Relaxed point defects in Ca3AlN3 (Pnma)

Each is one defect in a periodic cell, named by the atoms that it adds and removes. Nearby atoms may have rearranged, and its site needn't be the most stable one. Unless it was free, the lattice is the bulk crystal's, which may come from another functional.

One N vacancy (Al12Ca36N35, charge +3), loosely relaxed in r2SCAN:
83
Lattice="0 -10.1841 0 -10.4217 0 0 0 0 -11.229" pbc="T T T"
Ca -3.887 -7.537 -11.226
Ca -3.886 -0.951 -11.226
Ca -6.68 -9.338 -11.064
Ca -6.687 -5.927 -11.099
Ca -6.687 -2.566 -11.099
Ca -9.585 -9.334 -10.187
Ca -9.501 -5.936 -10.117
Ca -9.501 -2.549 -10.117
N -0.814 -7.637 -9.805
N -0.763 -4.244 -9.815
N -0.816 -0.851 -9.807
N -7.414 -7.633 -9.676
N -7.41 -4.246 -9.677
N -7.414 -0.859 -9.677
N -4.74 -9.337 -9.594
N -4.757 -5.951 -9.58
N -4.756 -2.54 -9.58
Ca -2.323 -5.923 -8.996
Ca -2.323 -2.563 -8.995
Ca -2.351 -9.335 -8.934
Al -5.629 -7.637 -8.904
Al -5.605 -4.245 -8.921
Al -5.629 -0.853 -8.904
Al -0.411 -7.639 -7.935
Al -0.391 -4.244 -7.95
Al -0.411 -0.847 -7.935
Ca -7.583 -9.336 -7.839
Ca -7.539 -5.936 -7.806
Ca -7.54 -2.552 -7.806
N -9.979 -2.542 -7.351
N -9.996 -9.336 -7.324
N -9.978 -5.945 -7.349
N -2.193 -4.245 -7.151
N -2.209 -7.635 -7.108
N -5.948 -4.245 -7.056
N -2.209 -0.855 -7.107
N -5.96 -7.648 -7.049
N -5.96 -0.842 -7.049
Ca -4.308 -9.336 -6.659
Ca -4.272 -5.932 -6.68
Ca -4.273 -2.555 -6.68
Ca -1.369 -5.917 -5.758
Ca -1.369 -2.572 -5.76
Ca -1.391 -9.335 -5.734
Ca -9.047 -7.653 -5.484
Ca -8.995 -4.245 -5.503
Ca -9.048 -0.834 -5.483
Ca -6.166 -7.555 -4.684
Ca -6.167 -0.937 -4.685
Ca -6.074 -4.247 -4.624
N -4.43 -5.946 -4.199
N -4.433 -2.545 -4.2
N -4.358 -9.338 -4.097
N -8.188 -5.952 -4.108
N -8.19 -2.534 -4.109
N -8.177 -9.334 -4.048
N -0.43 -7.636 -3.856
N -0.42 -4.244 -3.888
N -0.431 -0.851 -3.852
Ca -2.896 -7.552 -3.536
Ca -2.895 -0.941 -3.541
Ca -2.851 -4.245 -3.389
Al -9.988 -5.924 -3.293
Al -9.988 -2.566 -3.292
Al -10.039 -9.335 -3.249
Al -5.236 -9.338 -2.504
Al -4.805 -5.954 -2.339
Ca -8.005 -4.245 -2.27
Al -4.806 -2.535 -2.34
Ca -8.081 -7.64 -2.236
Ca -8.082 -0.85 -2.237
N -5.639 -7.683 -1.701
N -5.587 -4.245 -1.727
N -5.64 -0.807 -1.699
N -3 -6.065 -1.54
N -3.001 -2.424 -1.541
N -9.704 -9.335 -1.399
N -9.561 -5.916 -1.426
N -9.561 -2.572 -1.425
Ca -0.772 -7.483 -1.015
Ca -0.786 -4.244 -1.009
Ca -0.773 -1.006 -1.019
Ca -3.763 -4.244 -0.144

One N vacancy (Al12Ca36N35, charge +1), loosely relaxed in r2SCAN:
83
Lattice="0 -10.1841 0 -10.4217 0 0 0 0 -11.229" pbc="T T T"
Ca -6.632 -9.338 -11.079
Ca -6.638 -5.937 -11.098
Ca -6.638 -2.55 -11.099
Ca -9.514 -9.335 -10.18
Ca -9.52 -5.931 -10.182
Ca -9.521 -2.555 -10.182
N -0.773 -7.634 -9.814
N -0.782 -4.244 -9.806
N -0.773 -0.853 -9.815
N -7.414 -7.639 -9.684
N -7.418 -4.244 -9.684
N -7.415 -0.85 -9.683
N -4.771 -9.336 -9.486
N -4.776 -5.939 -9.52
N -4.777 -2.548 -9.52
Ca -2.304 -9.334 -9.048
Ca -2.35 -5.935 -9.007
Ca -2.351 -2.549 -9.007
Al -5.625 -7.618 -8.902
Al -5.613 -4.244 -8.898
Al -5.625 -0.868 -8.903
Al -0.405 -7.633 -7.951
Al -0.405 -0.854 -7.953
Al -0.41 -4.243 -7.941
Ca -7.556 -9.334 -7.823
Ca -7.564 -5.936 -7.829
Ca -7.565 -2.55 -7.829
N -9.989 -9.336 -7.343
N -9.99 -5.942 -7.331
N -9.991 -2.545 -7.331
N -2.212 -7.645 -7.162
N -2.211 -0.843 -7.163
N -2.21 -4.244 -7.142
N -5.983 -7.641 -7.028
N -5.99 -4.243 -7.033
N -5.983 -0.845 -7.028
Ca -4.31 -9.334 -6.846
Ca -4.312 -5.94 -6.66
Ca -4.313 -2.544 -6.658
Ca -1.403 -9.335 -5.767
Ca -1.419 -5.943 -5.751
Ca -1.42 -2.544 -5.751
Ca -9.051 -7.646 -5.496
Ca -9.011 -4.245 -5.491
Ca -9.053 -0.844 -5.496
Ca -6.181 -7.583 -4.609
Ca -6.088 -4.243 -4.59
Ca -6.182 -0.904 -4.611
N -4.43 -5.985 -4.195
N -4.43 -2.5 -4.196
N -8.222 -9.337 -4.099
N -8.196 -5.957 -4.099
N -8.196 -2.532 -4.099
N -0.435 -7.636 -3.884
N -0.428 -4.245 -3.892
N -0.436 -0.854 -3.883
Ca -2.865 -4.243 -3.386
Al -10.02 -9.337 -3.28
Ca -2.811 -7.603 -3.323
Al -10.005 -5.94 -3.286
Al -10.006 -2.55 -3.286
Ca -2.81 -0.882 -3.321
Al -4.859 -9.334 -2.277
Al -4.815 -5.948 -2.33
Al -4.815 -2.537 -2.331
Ca -8.072 -7.649 -2.218
Ca -8.055 -4.246 -2.235
Ca -8.072 -0.842 -2.219
N -5.658 -7.627 -1.692
N -5.633 -4.242 -1.74
N -5.658 -0.858 -1.692
N -3.036 -9.334 -1.582
N -3.004 -5.95 -1.545
N -3.003 -2.533 -1.546
N -9.629 -9.336 -1.42
N -9.615 -5.939 -1.427
N -9.614 -2.551 -1.427
Ca -0.845 -7.631 -1.012
Ca -0.87 -4.246 -1.034
Ca -0.844 -0.862 -1.012
Ca -3.799 -7.63 -0.124
Ca -3.797 -4.241 -0.135
Ca -3.8 -0.854 -0.124

One N vacancy (Al12Ca36N35, charge -1), loosely relaxed in r2SCAN:
83
Lattice="0 -10.1841 0 -10.4217 0 0 0 0 -11.229" pbc="T T T"
Ca -6.628 -9.338 -11.06
Ca -6.631 -5.944 -11.087
Ca -6.632 -2.546 -11.088
Ca -9.503 -9.336 -10.217
Ca -9.508 -5.928 -10.195
Ca -9.513 -2.555 -10.197
N -0.729 -7.628 -9.857
N -0.733 -0.858 -9.856
N -0.767 -4.244 -9.797
N -7.418 -7.636 -9.669
N -7.421 -4.244 -9.656
N -7.421 -0.852 -9.667
N -4.768 -9.336 -9.495
N -4.772 -5.933 -9.484
N -4.77 -2.555 -9.489
Ca -2.28 -9.332 -9.099
Ca -2.339 -5.943 -9.013
Ca -2.342 -2.546 -9.011
Al -5.621 -7.622 -8.904
Al -5.612 -4.243 -8.877
Al -5.622 -0.866 -8.904
Al -0.375 -7.634 -7.991
Al -0.379 -0.853 -7.99
Al -0.403 -4.243 -7.932
Ca -7.547 -9.335 -7.82
Ca -7.554 -5.941 -7.818
Ca -7.557 -2.548 -7.821
N -9.962 -9.335 -7.399
N -2.174 -7.631 -7.26
N -9.976 -5.939 -7.335
N -9.979 -2.547 -7.333
N -2.177 -0.853 -7.257
N -2.202 -4.246 -7.131
N -5.976 -7.648 -7.039
N -5.985 -4.242 -7.012
N -5.977 -0.838 -7.04
Ca -4.228 -9.336 -6.879
Ca -4.32 -5.958 -6.63
Ca -4.326 -2.525 -6.626
Ca -1.422 -9.335 -5.808
Ca -1.431 -5.979 -5.754
Ca -1.434 -2.51 -5.75
Ca -9.046 -7.632 -5.504
Ca -9.024 -4.241 -5.487
Ca -9.049 -0.855 -5.506
Ca -6.115 -7.652 -4.611
Ca -6.101 -4.248 -4.563
Ca -6.131 -0.846 -4.608
N -8.273 -9.337 -4.16
N -4.453 -5.966 -4.145
N -8.209 -5.942 -4.102
N -8.207 -2.542 -4.095
N -4.453 -2.521 -4.147
N -0.439 -7.618 -3.887
N -0.428 -4.241 -3.893
N -0.444 -0.868 -3.893
Ca -2.857 -4.247 -3.361
Al -10.035 -9.336 -3.32
Ca -2.883 -7.676 -3.343
Al -10.009 -5.94 -3.287
Al -10.012 -2.547 -3.287
Ca -2.886 -0.811 -3.346
Al -5.011 -9.338 -2.251
Ca -8.044 -7.661 -2.27
Al -4.813 -5.934 -2.276
Al -4.81 -2.552 -2.277
Ca -8.047 -0.829 -2.265
Ca -8.058 -4.243 -2.231
N -5.649 -4.243 -1.686
N -3.125 -9.335 -1.576
N -5.67 -7.539 -1.552
N -9.643 -9.336 -1.458
N -2.976 -5.926 -1.514
N -2.979 -2.556 -1.514
N -5.672 -0.946 -1.548
N -9.611 -5.935 -1.428
N -9.615 -2.55 -1.427
Ca -0.858 -7.616 -1.055
Ca -0.865 -0.872 -1.054
Ca -0.886 -4.246 -1.03
Ca -3.804 -7.631 -0.12
Ca -3.811 -4.241 -0.111
Ca -3.805 -0.854 -0.117

One Ca vacancy (Al12Ca35N36, charge -2), relaxed in r2SCAN:
83
Lattice="0 -10.1841 0 -10.4217 0 0 0 0 -11.229" pbc="T T T"
Ca -6.627 -9.338 -11.085
Ca -6.609 -5.959 -11.089
Ca -6.609 -2.534 -11.089
Ca -9.519 -9.338 -10.114
Ca -9.493 -5.96 -10.127
Ca -9.492 -2.531 -10.128
N -0.767 -7.641 -9.801
N -0.722 -4.246 -9.768
N -0.767 -0.852 -9.801
N -7.363 -7.637 -9.664
N -7.384 -4.246 -9.676
N -7.364 -0.855 -9.664
N -4.729 -9.337 -9.576
N -4.735 -5.933 -9.527
N -4.736 -2.557 -9.527
Ca -2.354 -9.337 -8.984
Ca -2.307 -5.943 -9.007
Ca -2.308 -2.546 -9.007
Al -5.548 -7.654 -8.899
Al -5.593 -4.245 -8.904
Al -5.549 -0.835 -8.899
Al -0.444 -7.709 -7.895
Al -0.385 -4.246 -7.894
Al -0.445 -0.782 -7.895
Ca -7.474 -9.335 -7.775
Ca -7.511 -5.972 -7.789
Ca -7.511 -2.517 -7.788
N -9.901 -9.338 -7.433
N -9.973 -5.96 -7.297
N -9.973 -2.532 -7.297
N -2.253 -7.577 -7.21
N -2.254 -0.916 -7.21
N -2.17 -4.246 -7.107
N -5.894 -7.641 -7.042
N -5.953 -4.245 -7.037
N -5.896 -0.848 -7.043
Ca -4.262 -5.95 -6.673
Ca -4.263 -2.535 -6.673
Ca -3.971 -9.334 -6.526
Ca -1.421 -6.006 -5.743
Ca -1.42 -2.485 -5.743
Ca -9.185 -7.695 -5.455
Ca -9.015 -4.247 -5.462
Ca -9.183 -0.801 -5.455
Ca -6.097 -7.648 -4.642
Ca -6.031 -4.243 -4.591
Ca -6.096 -0.839 -4.641
N -4.481 -9.335 -4.164
N -4.369 -5.96 -4.205
N -4.368 -2.527 -4.205
N -8.237 -9.339 -4.105
N -8.187 -5.952 -4.099
N -8.187 -2.541 -4.099
N -0.387 -4.247 -3.816
N -0.37 -7.589 -3.701
N -0.371 -0.905 -3.701
Ca -2.784 -7.721 -3.483
Ca -2.784 -0.767 -3.484
Ca -2.802 -4.244 -3.367
Al -10.043 -9.339 -3.247
Al -9.964 -5.923 -3.231
Al -9.964 -2.572 -3.231
Al -4.801 -9.335 -2.324
Ca -8.049 -7.655 -2.265
Al -4.745 -5.97 -2.345
Al -4.745 -2.517 -2.345
Ca -8.049 -0.841 -2.264
Ca -7.991 -4.248 -2.235
N -5.586 -4.243 -1.756
N -5.632 -7.633 -1.697
N -5.631 -0.853 -1.698
N -2.977 -9.334 -1.57
N -2.961 -5.945 -1.535
N -2.96 -2.54 -1.535
N -9.574 -9.339 -1.384
N -9.534 -5.919 -1.368
N -9.535 -2.574 -1.369
Ca -0.824 -7.629 -1.039
Ca -0.804 -4.25 -0.987
Ca -0.824 -0.869 -1.039
Ca -3.753 -7.647 -0.148
Ca -3.783 -4.242 -0.15
Ca -3.753 -0.837 -0.148

One Al vacancy (Al11Ca36N36, charge -3), loosely relaxed in r2SCAN:
83
Lattice="0 -10.1841 0 -10.4217 0 0 0 0 -11.229" pbc="T T T"
Ca -6.652 -5.924 -11.109
Ca -6.653 -2.562 -11.109
Ca -9.414 -9.336 -10.205
Ca -9.521 -5.93 -10.19
Ca -9.52 -2.557 -10.189
N -0.674 -7.634 -9.791
N -0.788 -4.244 -9.787
N -0.675 -0.855 -9.79
N -7.426 -7.654 -9.714
N -7.426 -0.832 -9.714
N -4.786 -9.335 -9.575
N -7.456 -4.244 -9.633
N -4.796 -5.925 -9.485
N -4.796 -2.56 -9.486
Ca -2.253 -9.335 -9.223
Ca -2.35 -5.973 -9.033
Ca -2.351 -2.512 -9.033
Al -5.64 -7.636 -8.947
Al -5.635 -4.242 -8.882
Al -5.639 -0.849 -8.947
Al -0.384 -7.655 -7.929
Al -0.429 -4.244 -7.921
Al -0.383 -0.832 -7.929
Ca -7.544 -9.333 -7.842
Ca -7.567 -5.95 -7.824
Ca -7.567 -2.533 -7.824
N -9.959 -9.336 -7.293
N -9.989 -5.935 -7.297
N -9.989 -2.554 -7.298
N -2.191 -7.629 -7.244
N -2.19 -0.862 -7.242
N -5.995 -7.64 -7.072
N -2.216 -4.246 -7.132
N -5.997 -0.843 -7.072
N -6.002 -4.241 -7.017
Ca -4.247 -9.332 -6.9
Ca -4.352 -5.963 -6.647
Ca -4.352 -2.514 -6.645
Ca -1.601 -9.336 -5.701
Ca -1.467 -5.99 -5.726
Ca -1.467 -2.5 -5.726
Ca -8.996 -7.647 -5.465
Ca -9.076 -4.245 -5.484
Ca -8.995 -0.842 -5.465
N -4.035 -9.334 -4.623
Ca -6.131 -4.242 -4.58
Ca -5.893 -7.786 -4.498
Ca -5.89 -0.695 -4.495
N -4.449 -5.938 -4.166
N -4.448 -2.546 -4.166
N -8.18 -9.336 -4.091
N -8.271 -5.91 -4.096
N -8.271 -2.578 -4.096
N -0.455 -7.644 -3.881
N -0.486 -4.245 -3.888
N -0.455 -0.845 -3.881
Ca -2.888 -4.243 -3.364
Al -10.014 -9.336 -3.271
Al -10.051 -5.941 -3.278
Al -10.05 -2.548 -3.279
Ca -2.978 -7.798 -3.201
Ca -2.977 -0.688 -3.2
Ca -8.056 -7.595 -2.279
Al -4.868 -5.893 -2.296
Al -4.867 -2.591 -2.296
Ca -8.057 -0.896 -2.278
Ca -8.076 -4.245 -2.245
N -5.674 -4.242 -1.692
N -5.813 -7.357 -1.607
N -5.812 -1.127 -1.608
N -3.021 -5.917 -1.502
N -3.02 -2.567 -1.502
N -9.531 -9.336 -1.423
N -9.64 -5.911 -1.422
N -9.64 -2.577 -1.422
N -2.578 -9.335 -1.274
Ca -0.847 -7.671 -0.987
Ca -0.912 -4.245 -1.03
Ca -0.848 -0.818 -0.985
Ca -3.905 -7.706 -0.271
Ca -3.905 -0.778 -0.271
Ca -6.573 -9.334 -0.087
Ca -3.832 -4.241 -0.107

One interstitial Ca atom (Al12Ca37N36, charge +2), loosely relaxed in r2SCAN:
85
Lattice="0 -10.1841 0 -10.4217 0 0 0 0 -11.229" pbc="T T T"
Ca -6.575 -9.268 -11.102
Ca -6.666 -5.941 -11.095
Ca -6.577 -2.612 -11.102
Ca -9.598 -5.942 -10.206
N -0.631 -0.85 -9.857
Ca -9.538 -8.982 -9.806
Ca -9.541 -2.901 -9.812
N -7.456 -7.635 -9.659
N -0.865 -7.578 -9.748
N -0.866 -4.307 -9.748
N -7.455 -4.247 -9.66
N -7.38 -0.847 -9.74
N -4.777 -9.318 -9.509
N -4.82 -5.94 -9.534
N -4.777 -2.562 -9.509
Ca -2.342 -9.347 -9.026
Ca -2.462 -5.941 -8.984
Ca -2.342 -2.533 -9.026
Al -5.627 -7.613 -8.89
Al -5.627 -4.266 -8.891
Al -5.591 -0.848 -8.908
Al -0.388 -0.85 -7.971
Al -0.516 -7.564 -7.861
Al -0.516 -4.317 -7.861
Ca -7.594 -5.939 -7.818
Ca -7.487 -2.54 -7.751
Ca -7.485 -9.339 -7.747
N -10.007 -9.297 -7.364
N -10.007 -2.586 -7.364
N -10.049 -5.941 -7.245
N -2.174 -0.85 -7.2
N -2.271 -7.638 -7.098
N -2.272 -4.246 -7.098
N -5.957 -0.847 -7.058
N -6.003 -7.63 -7.032
N -6.003 -4.249 -7.033
Ca -4.288 -9.285 -6.677
Ca -4.288 -2.591 -6.678
Ca -4.344 -5.938 -6.61
Ca -1.423 -9.348 -5.74
Ca -1.424 -2.536 -5.741
Ca -1.499 -5.942 -5.648
Ca -9.041 -7.607 -5.491
Ca -9.041 -4.276 -5.49
Ca -9.057 -0.849 -5.53
Ca -6.027 -0.848 -4.703
Ca -6.105 -7.633 -4.581
Ca -6.108 -4.248 -4.581
N -4.422 -9.331 -4.205
N -4.421 -5.94 -4.187
N -8.228 -2.542 -4.151
N -4.424 -2.549 -4.206
N -8.227 -9.339 -4.15
N -8.223 -5.941 -4.062
N -0.439 -7.643 -3.87
N -0.441 -4.24 -3.868
N -0.459 -0.85 -3.905
Ca -2.92 -0.849 -3.477
Ca -2.865 -7.642 -3.38
Ca -2.867 -4.239 -3.381
Al -10.019 -9.343 -3.311
Al -10.022 -5.942 -3.267
Al -10.019 -2.542 -3.309
Ca -7.903 -0.85 -2.54
Al -4.815 -9.332 -2.345
Al -4.81 -5.939 -2.33
Al -4.815 -2.547 -2.346
Ca -8.068 -7.635 -2.244
Ca -8.069 -4.25 -2.244
N -5.65 -7.642 -1.714
N -5.652 -4.236 -1.713
N -5.65 -0.848 -1.742
N -9.599 -9.357 -1.456
N -3.007 -9.359 -1.534
N -3.003 -5.939 -1.533
N -9.6 -2.524 -1.453
N -3.008 -2.52 -1.534
N -9.64 -5.942 -1.396
Ca -1.159 -0.854 -1.182
Ca -0.88 -7.661 -1.042
Ca -0.882 -4.229 -1.043
Ca -3.789 -7.626 -0.134
Ca -3.79 -4.251 -0.134
Ca -9.165 -0.847 -0.058
Ca -3.895 -0.846 -0.138

One interstitial Al atom (Al13Ca36N36, charge +3), relaxed in r2SCAN:
85
Lattice="0 -10.1841 0 -10.4217 0 0 0 0 -11.229" pbc="T T T"
Ca -6.657 -9.335 -11.123
Ca -6.676 -5.941 -11.102
Ca -6.657 -2.546 -11.124
Ca -9.593 -5.942 -10.173
N -7.962 -0.849 -10.22
N -0.527 -0.85 -10.02
Ca -9.475 -8.979 -9.879
Ca -9.476 -2.904 -9.88
N -7.419 -7.65 -9.662
N -0.856 -7.576 -9.744
N -0.857 -4.308 -9.743
N -7.418 -4.232 -9.663
N -4.783 -9.358 -9.514
N -4.803 -5.939 -9.531
N -4.783 -2.523 -9.513
Ca -2.302 -9.339 -9.076
Ca -2.302 -2.541 -9.078
Ca -2.441 -5.941 -8.977
Al -5.627 -7.605 -8.896
Al -5.627 -4.273 -8.896
Al -5.232 -0.848 -8.769
Al -0.306 -0.85 -8.057
Al -0.486 -7.572 -7.863
Al -0.487 -4.311 -7.864
Ca -7.462 -9.34 -7.8
Ca -7.586 -5.938 -7.803
Ca -7.462 -2.537 -7.803
N -9.962 -9.312 -7.393
N -9.962 -2.572 -7.393
N -2.128 -0.85 -7.312
N -10.028 -5.942 -7.24
N -2.243 -7.651 -7.076
N -2.243 -4.235 -7.076
N -5.95 -0.847 -7.097
N -5.991 -7.641 -7.034
N -5.992 -4.237 -7.034
Ca -4.247 -9.212 -6.616
Ca -4.345 -5.937 -6.606
Ca -4.246 -2.663 -6.617
Ca -1.368 -9.381 -5.781
Ca -1.368 -2.503 -5.781
Ca -1.479 -5.942 -5.656
Ca -9.039 -0.849 -5.499
Ca -9.054 -7.623 -5.435
Ca -9.054 -4.26 -5.436
Ca -6.03 -0.848 -4.694
Ca -6.112 -7.622 -4.562
Ca -6.113 -4.259 -4.561
N -4.429 -9.327 -4.216
N -4.418 -5.94 -4.19
N -4.43 -2.552 -4.216
N -8.24 -9.352 -4.08
N -8.241 -2.53 -4.081
N -8.226 -5.94 -4.034
N -0.482 -0.85 -3.883
N -0.407 -4.213 -3.75
N -0.406 -7.67 -3.749
Ca -2.952 -0.848 -3.498
Ca -2.85 -7.645 -3.371
Ca -2.851 -4.236 -3.371
Al -10.02 -9.396 -3.241
Al -10.018 -5.942 -3.208
Al -10.02 -2.488 -3.241
Ca -7.856 -0.85 -2.46
Al -4.818 -9.319 -2.352
Al -4.82 -2.561 -2.353
Al -4.815 -5.94 -2.336
Ca -8.082 -7.647 -2.223
Ca -8.083 -4.237 -2.223
N -5.613 -0.847 -1.783
N -5.673 -7.644 -1.732
N -5.675 -4.235 -1.732
N -3.027 -9.345 -1.529
N -3.015 -5.939 -1.524
N -3.029 -2.534 -1.529
N -9.6 -9.52 -1.321
N -9.625 -5.941 -1.341
N -9.602 -2.361 -1.321
Ca -1.308 -0.853 -1.212
Ca -0.9 -7.665 -0.999
Ca -0.902 -4.224 -1
Al -9.399 -0.849 -0.186
Ca -3.948 -0.846 -0.17
Ca -3.832 -7.621 -0.146
Ca -3.832 -4.257 -0.145

Ca in place of one Al atom (Al11Ca37N36, charge -1), loosely relaxed in r2SCAN:
84
Lattice="0 -10.1841 0 -10.4217 0 0 0 0 -11.229" pbc="T T T"
Ca -6.669 -9.337 -11.088
Ca -6.656 -5.916 -11.082
Ca -6.656 -2.571 -11.083
Ca -9.509 -9.335 -10.19
Ca -9.528 -5.938 -10.197
Ca -9.528 -2.547 -10.196
N -0.744 -7.634 -9.805
N -0.775 -4.244 -9.801
N -0.745 -0.853 -9.804
N -7.441 -7.641 -9.667
N -7.442 -0.848 -9.666
N -7.443 -4.243 -9.623
N -4.799 -9.336 -9.525
N -4.777 -5.933 -9.494
N -4.777 -2.556 -9.494
Ca -2.306 -9.334 -9.114
Ca -2.336 -5.943 -9.016
Ca -2.337 -2.542 -9.015
Al -5.635 -7.625 -8.913
Al -5.621 -4.244 -8.876
Al -5.634 -0.862 -8.915
Al -0.397 -7.644 -7.94
Al -0.402 -4.244 -7.941
Al -0.396 -0.843 -7.939
Ca -7.558 -9.335 -7.828
Ca -7.569 -5.94 -7.822
Ca -7.569 -2.545 -7.821
N -9.981 -9.336 -7.315
N -9.986 -5.937 -7.322
N -9.986 -2.551 -7.322
N -2.195 -7.628 -7.2
N -2.195 -0.86 -7.199
N -5.989 -7.628 -7.057
N -2.207 -4.245 -7.149
N -5.989 -0.858 -7.058
N -5.981 -4.243 -7.012
Ca -4.263 -9.333 -6.825
Ca -4.308 -5.939 -6.666
Ca -4.307 -2.546 -6.666
Ca -1.417 -5.95 -5.752
Ca -1.417 -2.538 -5.753
Ca -1.525 -9.335 -5.729
Ca -9.024 -7.648 -5.478
Ca -9.02 -4.244 -5.493
Ca -9.023 -0.839 -5.48
Ca -6.041 -7.639 -4.698
Ca -6.042 -0.85 -4.699
Ca -6.096 -4.244 -4.575
N -4.16 -9.336 -4.513
N -4.438 -5.946 -4.171
N -4.438 -2.54 -4.171
N -8.138 -9.335 -4.086
N -8.229 -5.93 -4.11
N -8.23 -2.556 -4.11
N -0.417 -7.645 -3.894
N -0.455 -4.244 -3.915
N -0.416 -0.842 -3.895
Ca -2.839 -7.657 -3.358
Ca -2.877 -4.243 -3.371
Ca -2.837 -0.832 -3.357
Al -9.987 -9.336 -3.274
Al -10.022 -5.931 -3.293
Al -10.021 -2.557 -3.292
Ca -4.977 -9.335 -2.394
Al -4.847 -5.906 -2.297
Al -4.846 -2.581 -2.297
Ca -8.067 -7.59 -2.243
Ca -8.055 -4.244 -2.243
Ca -8.066 -0.9 -2.244
N -5.656 -4.243 -1.7
N -5.791 -7.366 -1.54
N -2.997 -5.926 -1.528
N -2.997 -2.56 -1.527
N -5.791 -1.12 -1.541
N -9.576 -9.335 -1.422
N -2.784 -9.335 -1.412
N -9.636 -5.92 -1.435
N -9.636 -2.567 -1.434
Ca -0.873 -7.662 -1.023
Ca -0.901 -4.244 -1.037
Ca -0.872 -0.827 -1.022
Ca -3.808 -7.616 -0.135
Ca -3.818 -4.242 -0.126
Ca -3.808 -0.869 -0.135

Al in place of one Ca atom (Al13Ca35N36, charge +1), loosely relaxed in r2SCAN:
84
Lattice="0 -10.1841 0 -10.4217 0 0 0 0 -11.229" pbc="T T T"
Ca -6.619 -5.957 -11.157
Ca -6.618 -2.532 -11.158
Al -6.534 -9.336 -10.478
Ca -9.535 -9.337 -10.261
Ca -9.582 -5.914 -10.224
Ca -9.584 -2.575 -10.222
N -7.296 -7.793 -9.813
N -0.766 -7.642 -9.815
N -0.805 -4.246 -9.814
N -0.767 -0.848 -9.814
N -7.297 -0.696 -9.814
N -7.414 -4.244 -9.729
N -4.824 -9.335 -9.607
N -4.785 -5.935 -9.522
N -4.783 -2.553 -9.524
Ca -2.341 -9.334 -9.047
Ca -2.353 -5.953 -9.011
Ca -2.351 -2.537 -9.008
Al -5.547 -7.584 -8.877
Al -5.619 -4.243 -8.919
Al -5.546 -0.903 -8.881
Al -0.393 -7.647 -7.96
Al -0.393 -0.844 -7.959
Al -0.405 -4.244 -7.948
Ca -7.563 -5.92 -7.845
Ca -7.561 -2.565 -7.846
Ca -7.533 -9.335 -7.746
N -9.973 -5.946 -7.358
N -9.97 -2.544 -7.356
N -9.965 -9.338 -7.34
N -2.211 -7.649 -7.17
N -2.212 -0.841 -7.171
N -5.996 -7.628 -7.066
N -6.018 -4.243 -7.058
N -2.201 -4.249 -7.145
N -5.994 -0.858 -7.07
Ca -4.303 -9.332 -6.585
Ca -4.308 -5.923 -6.624
Ca -4.306 -2.562 -6.626
Ca -1.394 -9.337 -5.757
Ca -1.398 -2.533 -5.751
Ca -1.397 -5.958 -5.748
Ca -9.017 -7.639 -5.465
Ca -9.028 -4.244 -5.459
Ca -9.017 -0.849 -5.463
Ca -6.121 -4.247 -4.582
Ca -6.123 -7.623 -4.532
Ca -6.122 -0.866 -4.533
N -4.454 -9.336 -4.198
N -4.429 -5.927 -4.206
N -4.429 -2.562 -4.209
N -8.227 -9.334 -4.065
N -8.208 -5.949 -4.081
N -8.206 -2.538 -4.082
N -0.451 -7.636 -3.919
N -0.418 -4.244 -3.872
N -0.454 -0.855 -3.92
Ca -2.885 -7.652 -3.394
Ca -2.839 -4.245 -3.425
Ca -2.888 -0.838 -3.39
Al -10.047 -9.338 -3.292
Al -10 -5.962 -3.279
Al -9.998 -2.526 -3.279
Al -4.855 -9.337 -2.32
Al -4.795 -5.911 -2.346
Al -4.795 -2.577 -2.348
Ca -8.078 -4.245 -2.237
Ca -8.063 -7.713 -2.13
Ca -8.066 -0.78 -2.133
N -5.631 -7.612 -1.781
N -5.633 -0.877 -1.785
N -5.65 -4.243 -1.706
N -3.003 -5.933 -1.55
N -3.032 -9.333 -1.534
N -3.004 -2.556 -1.548
N -9.727 -9.336 -1.438
N -9.625 -5.956 -1.414
N -9.627 -2.533 -1.413
Ca -0.893 -4.247 -1.087
Ca -0.926 -7.633 -1.047
Ca -0.928 -0.859 -1.047
Ca -3.847 -7.639 -0.182
Ca -3.849 -0.845 -0.185
Ca -3.77 -4.246 -0.137
